Relaxed structures from a DFT study of these cases:
- the reaction Li* + PMe3(g) → Li(PMe3)* at a top Li atom (originally bonded to 5 F) on LiF(100)
- the reaction Li(PMe3)* + F* → Li vacancy + LiF(PMe3)(g) at a top Li atom (originally bonded to 5 F) on LiF(100)
- the reaction Li* + F* → Li vacancy + LiF(g) at a top Li atom (originally bonded to 5 F) on LiF(100)
- the reaction Li* + F* + PMe3(g) → Li vacancy + LiF(PMe3)(g) at a top Li atom (originally bonded to 5 F) on LiF(100)
- the etch reaction LiF(s) + PMe3(g) → LiF(PMe3)(g) of bulk LiF (Fm-3m)
- a top Li atom (originally bonded to 5 F) carrying 1 PMe3 on LiF(100)

They can include metastable forms and reference structures, such as a clean host or a free molecule. Learned potentials proposed many of the starting structures, and made any amorphous part.

A slab (C3F75H9Li75P), relaxed in r2SCAN+rVV10 with the first 60 atoms held:
163
Lattice="11.5842 0 0 -5.4514 10.2214 0 0 0 27.5" pbc="T T F"
F 0 0 6
F 2.726 0.682 6
F 5.452 1.363 6
F 8.177 2.044 6
F -0.681 2.726 6
F 2.045 3.407 6
F 4.77 4.088 6
F 7.496 4.77 6
F -1.363 5.451 6
F 1.363 6.133 6
F 4.089 6.814 6
F 6.814 7.496 6
F -2.044 8.177 6
F 0.682 8.859 6
F 3.407 9.54 6
Li 7.155 0.34 6.057
Li 9.881 1.022 6.057
Li 1.022 1.703 6.057
Li 3.748 2.385 6.057
Li 6.473 3.066 6.057
Li 9.199 3.748 6.058
Li 0.341 4.429 6.057
Li 3.066 5.111 6.057
Li 5.792 5.792 6.057
Li -3.066 6.473 6.057
Li -0.341 7.155 6.058
Li 2.385 7.836 6.057
Li 5.111 8.518 6.057
Li -3.748 9.199 6.057
Li -1.022 9.881 6.058
Li 0 0 7.998
F 7.155 0.341 8.009
Li 2.725 0.681 7.998
F 9.881 1.022 8.008
Li 5.451 1.363 7.999
F 1.023 1.704 8.008
Li 8.177 2.044 7.998
F 3.748 2.385 8.009
Li -0.682 2.725 7.998
F 6.474 3.067 8.008
Li 2.044 3.407 7.998
F 9.2 3.748 8.008
Li 4.77 4.088 7.998
F 0.341 4.429 8.008
Li 7.495 4.77 7.998
F 3.067 5.111 8.009
Li -1.363 5.451 7.998
F 5.793 5.792 8.008
Li 1.363 6.133 7.998
F -3.066 6.474 8.008
Li 4.088 6.814 7.998
F -0.34 7.155 8.008
Li 6.814 7.495 7.998
F 2.385 7.837 8.009
Li -2.045 8.177 7.998
F 5.111 8.518 8.008
Li 0.681 8.858 7.998
F -3.747 9.199 8.008
Li 3.407 9.54 7.998
F -1.022 9.881 8.008
F 0 0 9.993
Li 7.156 0.34 9.992
F 2.726 0.681 9.991
Li 9.88 1.021 9.992
F 5.452 1.362 9.993
Li 1.023 1.703 9.991
F 8.177 2.043 9.992
Li 3.749 2.387 9.994
F -0.68 2.725 9.991
Li 6.472 3.068 9.993
F 2.044 3.408 9.994
Li 9.198 3.748 9.992
F 4.77 4.089 9.995
Li 0.342 4.43 9.992
F 7.495 4.77 9.995
Li 3.069 5.112 9.995
F -1.362 5.452 9.992
Li 5.792 5.792 10
F 1.363 6.133 9.994
Li -3.068 6.474 9.993
F 4.089 6.814 9.996
Li -0.34 7.155 9.992
F 6.814 7.496 9.995
Li 2.388 7.835 9.996
F -2.043 8.177 9.993
Li 5.111 8.516 9.995
F 0.682 8.858 9.993
Li -3.75 9.197 9.994
F 3.407 9.54 9.994
Li -1.023 9.881 9.992
F 7.155 0.341 11.98
Li 2.725 0.681 11.985
F 9.88 1.023 11.978
Li 5.45 1.363 11.985
F 1.021 1.704 11.977
Li 8.176 2.044 11.984
F 3.746 2.382 11.976
Li -0.679 2.724 11.981
F 6.474 3.061 11.976
Li 2.046 3.409 11.985
F 9.205 3.745 11.97
Li 4.776 4.101 12
F 0.339 4.43 11.978
Li 7.483 4.778 11.996
F 3.063 5.11 11.98
Li -1.363 5.452 11.983
F 5.793 5.792 11.992
Li 1.366 6.133 11.988
F -3.061 6.475 11.975
Li 4.1 6.808 12.002
F -0.341 7.155 11.98
Li 6.805 7.486 11.999
F 2.383 7.838 11.978
Li -2.045 8.179 11.985
F 5.11 8.521 11.98
Li 0.683 8.858 11.987
F -3.746 9.203 11.975
Li 3.408 9.537 11.988
F -1.022 9.88 11.978
Li -5.451 10.22 11.986
Li 7.155 0.339 13.929
Li 9.881 1.019 13.926
Li 1.02 1.705 13.924
Li 3.744 2.383 13.92
Li 6.462 3.067 13.913
Li 9.208 3.743 13.903
Li 0.343 4.43 13.925
Li 3.072 5.112 13.932
Li -3.073 6.483 13.91
Li -0.339 7.155 13.929
Li 2.387 7.836 13.928
Li 5.112 8.512 13.931
Li -3.748 9.201 13.919
Li -1.021 9.88 13.927
F -0.002 0.007 13.992
F 2.725 0.681 13.992
F 5.452 1.358 13.994
F 8.178 2.043 13.999
F -0.684 2.727 13.99
F 2.036 3.405 13.991
F 4.757 4.064 13.982
F 7.528 4.751 13.97
F -1.362 5.451 14.001
F 1.359 6.132 13.994
F 4.073 6.824 13.985
F 6.83 7.518 13.979
F -2.041 8.179 13.994
F 0.682 8.858 13.993
F 3.407 9.544 13.996
Li 5.78 5.799 14.09
H 7.353 3.274 16.287
H -2.832 5.723 16.296
P 6.375 5.453 16.74
H 5.745 3.113 17.001
C 8.063 6.114 17.048
H -3.527 7.202 16.968
C 6.683 3.668 17.054
H 7.139 3.499 18.033
H 8.438 5.833 18.036
C 5.553 5.92 18.317
H 4.557 5.477 18.354
H 5.436 7.004 18.36
H 6.121 5.591 19.191

A slab (C3F75H9Li75P), relaxed in r2SCAN+rVV10 with the first 60 atoms held:
163
Lattice="11.5842 0 0 -5.4514 10.2214 0 0 0 27.5" pbc="T T F"
F 0 0 6
F 2.726 0.682 6
F 5.452 1.363 6
F 8.177 2.044 6
F -0.681 2.726 6
F 2.045 3.407 6
F 4.77 4.088 6
F 7.496 4.77 6
F -1.363 5.451 6
F 1.363 6.133 6
F 4.089 6.814 6
F 6.814 7.496 6
F -2.044 8.177 6
F 0.682 8.859 6
F 3.407 9.54 6
Li 7.155 0.34 6.057
Li 9.881 1.022 6.057
Li 1.022 1.703 6.057
Li 3.748 2.385 6.057
Li 6.473 3.066 6.057
Li 9.199 3.748 6.058
Li 0.341 4.429 6.057
Li 3.066 5.111 6.057
Li 5.792 5.792 6.057
Li -3.066 6.473 6.057
Li -0.341 7.155 6.058
Li 2.385 7.836 6.057
Li 5.111 8.518 6.057
Li -3.748 9.199 6.057
Li -1.022 9.881 6.058
Li 0 0 7.998
F 7.155 0.341 8.009
Li 2.725 0.681 7.998
F 9.881 1.022 8.008
Li 5.451 1.363 7.999
F 1.023 1.704 8.008
Li 8.177 2.044 7.998
F 3.748 2.385 8.009
Li -0.682 2.725 7.998
F 6.474 3.067 8.008
Li 2.044 3.407 7.998
F 9.2 3.748 8.008
Li 4.77 4.088 7.998
F 0.341 4.429 8.008
Li 7.495 4.77 7.998
F 3.067 5.111 8.009
Li -1.363 5.451 7.998
F 5.793 5.792 8.008
Li 1.363 6.133 7.998
F -3.066 6.474 8.008
Li 4.088 6.814 7.998
F -0.34 7.155 8.008
Li 6.814 7.495 7.998
F 2.385 7.837 8.009
Li -2.045 8.177 7.998
F 5.111 8.518 8.008
Li 0.681 8.858 7.998
F -3.747 9.199 8.008
Li 3.407 9.54 7.998
F -1.022 9.881 8.008
F 0 0.001 9.993
Li 7.155 0.34 9.992
F 2.726 0.682 9.992
Li 9.881 1.021 9.992
F 5.452 1.362 9.993
Li 1.023 1.703 9.991
F 8.177 2.044 9.993
Li 3.749 2.387 9.994
F -0.68 2.725 9.992
Li 6.473 3.068 9.993
F 2.044 3.407 9.994
Li 9.198 3.749 9.993
F 4.77 4.089 9.995
Li 0.342 4.43 9.992
F 7.495 4.77 9.995
Li 3.068 5.112 9.995
F -1.362 5.452 9.993
Li 5.792 5.793 10
F 1.363 6.133 9.994
Li -3.068 6.474 9.993
F 4.089 6.814 9.995
Li -0.34 7.155 9.992
F 6.814 7.495 9.995
Li 2.387 7.835 9.995
F -2.043 8.178 9.993
Li 5.111 8.516 9.995
F 0.682 8.859 9.994
Li -3.749 9.198 9.994
F 3.407 9.54 9.994
Li -1.022 9.881 9.991
F 7.155 0.342 11.98
Li 2.726 0.682 11.984
F 9.88 1.023 11.98
Li 5.45 1.363 11.986
F 1.021 1.704 11.978
Li 8.177 2.044 11.984
F 3.746 2.381 11.976
Li -0.679 2.725 11.982
F 6.475 3.061 11.976
Li 2.046 3.409 11.988
F 9.204 3.745 11.972
Li 4.775 4.101 11.999
F 0.339 4.43 11.979
Li 7.484 4.777 11.995
F 3.063 5.11 11.979
Li -1.362 5.452 11.984
F 5.793 5.792 11.992
Li 1.366 6.134 11.989
F -3.061 6.475 11.976
Li 4.1 6.808 12.002
F -0.341 7.155 11.98
Li 6.806 7.485 11.999
F 2.383 7.838 11.978
Li -2.044 8.179 11.985
F 5.11 8.522 11.979
Li 0.683 8.858 11.988
F -3.745 9.203 11.975
Li 3.408 9.538 11.989
F -1.021 9.88 11.979
Li -5.452 10.22 11.987
Li 7.155 0.34 13.929
Li 9.881 1.019 13.927
Li 1.021 1.705 13.926
Li 3.745 2.383 13.921
Li 6.463 3.069 13.913
Li 9.208 3.741 13.904
Li 0.343 4.43 13.927
Li 3.072 5.113 13.93
Li -3.072 6.483 13.911
Li -0.339 7.156 13.929
Li 2.386 7.836 13.927
Li 5.112 8.513 13.929
Li -3.747 9.204 13.918
Li -1.02 9.88 13.927
F 0 0.005 13.994
F 2.726 0.681 13.992
F 5.452 1.359 13.995
F 8.177 2.044 14.003
F -0.684 2.727 13.992
F 2.037 3.405 13.99
F 4.757 4.065 13.98
F 7.527 4.75 13.971
F -1.362 5.452 14
F 1.359 6.132 13.993
F 4.072 6.825 13.982
F 6.83 7.519 13.978
F -2.04 8.179 13.995
F 0.682 8.859 13.993
F 3.407 9.545 13.993
Li 5.777 5.799 14.084
H -2.836 5.69 16.248
H 7.305 3.295 16.373
P 6.372 5.512 16.727
H -3.492 7.237 16.799
C 8.076 6.159 16.97
H 5.707 3.201 17.12
C 6.655 3.74 17.13
H -3.131 5.953 17.975
H 7.126 3.612 18.109
C 5.585 6.081 18.288
H 5.481 7.167 18.266
H 4.584 5.654 18.371
H 6.165 5.799 19.171

A molecule (C3FH9LiP), relaxed in r2SCAN+rVV10:
15
C3FH9LiP
Li 2.12 1.872 -0.533
F 3.248 2.964 -0.822
P 0.229 0.187 -0.056
C -0.672 -0.465 -1.509
C 0.687 -1.357 0.813
C -1.147 0.798 0.982
H 0.022 -0.984 -2.171
H -1.461 -1.157 -1.209
H -1.116 0.359 -2.067
H 1.132 -1.117 1.779
H 1.426 -1.905 0.229
H -0.185 -1.995 0.972
H -1.906 0.027 1.128
H -0.765 1.11 1.955
H -1.609 1.665 0.509
